Relaxed structures from a DFT study of Al on Ga's site next to interstitial H in Ga2O3 (C2/m); on the Ga site with 6 O at 1.94 to 2.08 Å

They can include metastable forms, forms that only their symmetry keeps from distorting, and reference structures, such as a clean host or a free molecule. Many lattices were held, and may come from another functional. Learned potentials proposed many of the starting structures, and made any amorphous part.

A supercell with the defect (1 Al, 67 Ga, 1 H and 102 O atoms, charge +1), relaxed in r2SCAN:
171
Lattice="-3.3507 -4.5598 -11.2842 -1.3888 -12.1593 5.641 -10.8679 6.0797 -5.6454" pbc="T T T"
Ga -13.536 -1.501 -15.275
Ga -13.535 1.502 -15.275
O -13.049 -4.56 -13.494
O -13.057 -1.513 -13.502
O -13.053 1.517 -13.502
Ga -10.167 -0.004 -12.951
Ga -10.172 -3.047 -12.941
O -9.174 -1.527 -12.651
O -9.182 -4.576 -12.638
Ga -13.416 -6.076 -12.333
Ga -13.395 -3.035 -12.342
Ga -13.379 0.002 -12.331
O -11.521 -6.083 -11.642
O -5.381 -4.625 -11.607
O -11.518 -3.04 -11.646
O -11.504 -0.001 -11.645
O -13.591 -7.606 -10.931
O -7.397 -6.083 -10.923
O -13.584 -4.563 -10.934
O -7.44 -3.07 -10.917
O -13.564 -1.522 -10.935
Al -5.535 -6.083 -10.279
Ga -11.684 -10.643 -10.246
Ga -11.72 -7.611 -10.249
Ga -11.718 -4.553 -10.245
Ga -5.57 -3.074 -10.225
Ga -11.681 -1.517 -10.241
Ga -11.677 1.523 -10.237
O -9.805 -7.623 -9.923
O -3.703 -6.079 -9.927
O -9.806 -4.537 -9.918
O -9.772 -1.52 -9.909
O -9.772 1.519 -9.915
Ga -8.871 -6.08 -9.823
Ga -8.778 -9.126 -9.617
Ga -8.779 -3.035 -9.614
Ga -8.776 0.001 -9.621
O -12.031 -12.159 -9.083
O -12.041 -9.126 -9.084
O -5.909 -7.503 -9.085
O -12.041 -6.083 -9.089
O -5.913 -4.663 -9.082
O -12.046 -3.037 -9.082
O -5.926 -1.547 -9.075
O -12.038 0.001 -9.082
O -12.028 3.044 -9.077
H -7.311 -6.059 -8.136
O -8.274 -6.076 -7.98
O -8.299 -12.173 -7.853
O -8.31 -9.117 -7.84
O -8.316 -3.041 -7.837
O -8.305 0.01 -7.847
Ga -5.45 -13.682 -7.304
Ga -5.449 -10.643 -7.308
Ga -11.557 -9.12 -7.314
Ga -5.39 -7.605 -7.314
Ga -11.586 -6.083 -7.313
Ga -5.387 -4.553 -7.312
Ga -11.565 -3.043 -7.312
Ga -5.446 -1.516 -7.303
Ga -11.572 -0.001 -7.305
Ga -11.572 3.043 -7.295
O -10.545 -7.587 -7.057
O -10.552 -4.575 -7.055
O -4.455 -12.161 -7.016
O -10.561 -10.64 -7.016
O -4.437 -9.131 -7.022
O -4.42 -6.079 -6.987
O -4.432 -3.027 -7.018
O -10.571 -1.522 -7.015
O -10.579 1.522 -7.008
O -10.564 4.559 -7.027
Ga -8.659 -13.691 -6.688
Ga -8.657 -10.666 -6.695
Ga -2.515 -3.036 -6.694
Ga -8.665 -1.495 -6.689
Ga -8.67 1.529 -6.681
Ga -8.687 -7.672 -6.614
Ga -8.695 -4.485 -6.612
O -6.783 -13.699 -5.994
O -6.781 -10.637 -5.997
O -12.888 -9.112 -6.007
O -6.783 -7.571 -6.048
O -12.902 -6.079 -6.003
O -6.784 -4.58 -6.048
O -6.781 -1.524 -5.997
O -6.78 1.522 -5.993
O -8.829 -12.168 -5.287
O -8.829 -9.127 -5.267
O -8.839 -6.076 -5.344
O -2.687 -4.55 -5.288
O -8.837 -3.029 -5.267
O -2.695 -1.519 -5.288
O -8.837 0.008 -5.285
O -8.837 3.047 -5.282
Ga -6.95 -12.18 -4.592
Ga -6.937 -9.139 -4.582
Ga -13.068 -7.596 -4.596
Ga -6.918 -6.079 -4.619
Ga -6.933 -3.027 -4.595
Ga -6.944 0.011 -4.596
Ga -6.945 3.04 -4.595
O -5.059 -15.216 -4.26
O -5.048 -12.168 -4.27
O -5.035 -9.116 -4.284
O -11.149 -7.597 -4.3
O -5.022 -6.077 -4.274
O -11.154 -4.554 -4.297
O -5.031 -3.044 -4.279
O -11.174 -1.503 -4.273
O -5.036 -0.002 -4.266
O -11.184 1.536 -4.264
Ga -4.06 -13.692 -3.979
Ga -4.053 -10.646 -3.983
Ga -10.177 -9.123 -3.963
Ga -4.028 -7.601 -3.982
Ga -10.164 -6.075 -3.992
Ga -4.022 -4.558 -3.983
Ga -10.19 -3.022 -3.966
Ga -4.035 -1.52 -3.989
Ga -10.178 0.018 -3.982
O -7.294 -7.593 -3.462
O -7.293 -4.562 -3.461
O -7.301 -10.653 -3.434
O -7.307 -1.516 -3.447
O -7.295 1.52 -3.431
O -3.565 -13.677 -2.212
O -3.572 -10.643 -2.211
O -9.69 -9.118 -2.2
O -3.567 -7.6 -2.207
O -9.693 -6.077 -2.221
O -3.555 -4.556 -2.204
O -9.703 -3.037 -2.202
O -3.563 -1.526 -2.214
O -3.556 1.507 -2.202
Ga -6.833 -10.637 -1.656
Ga -6.828 -7.593 -1.676
Ga -6.834 -4.556 -1.673
Ga -6.848 -1.522 -1.679
O -5.838 -12.159 -1.371
O -5.834 -9.115 -1.385
O -5.831 -6.072 -1.382
O -11.972 -4.565 -1.373
O -5.835 -3.033 -1.37
Ga -3.923 -9.123 -1.051
Ga -10.064 -4.564 -1.051
Ga -3.914 -3.042 -1.059
Ga -3.913 -0.01 -1.059
Ga -3.928 -12.16 -1.049
Ga -10.05 -7.595 -1.05
Ga -3.923 -6.082 -1.049
O -2.031 -9.123 -0.362
O -8.163 -7.595 -0.365
O -2.042 -6.066 -0.355
O -8.175 -4.563 -0.368
O -2.03 -2.98 -0.323
O -4.091 -10.639 0.353
O -4.092 -7.597 0.351
O -10.23 -6.086 0.351
O -4.09 -4.535 0.362
Ga -2.203 -10.635 1.044
Ga -2.211 -7.587 1.042
Ga -2.217 -4.531 1.055
O -6.423 -9.125 1.37
O -6.421 -6.081 1.369
Ga -5.425 -10.643 1.661
Ga -5.429 -7.605 1.656
O -2.553 -12.155 2.206
O -2.554 -9.113 2.2
O -2.576 -6.057 2.204
Ga -2.096 -12.168 3.986
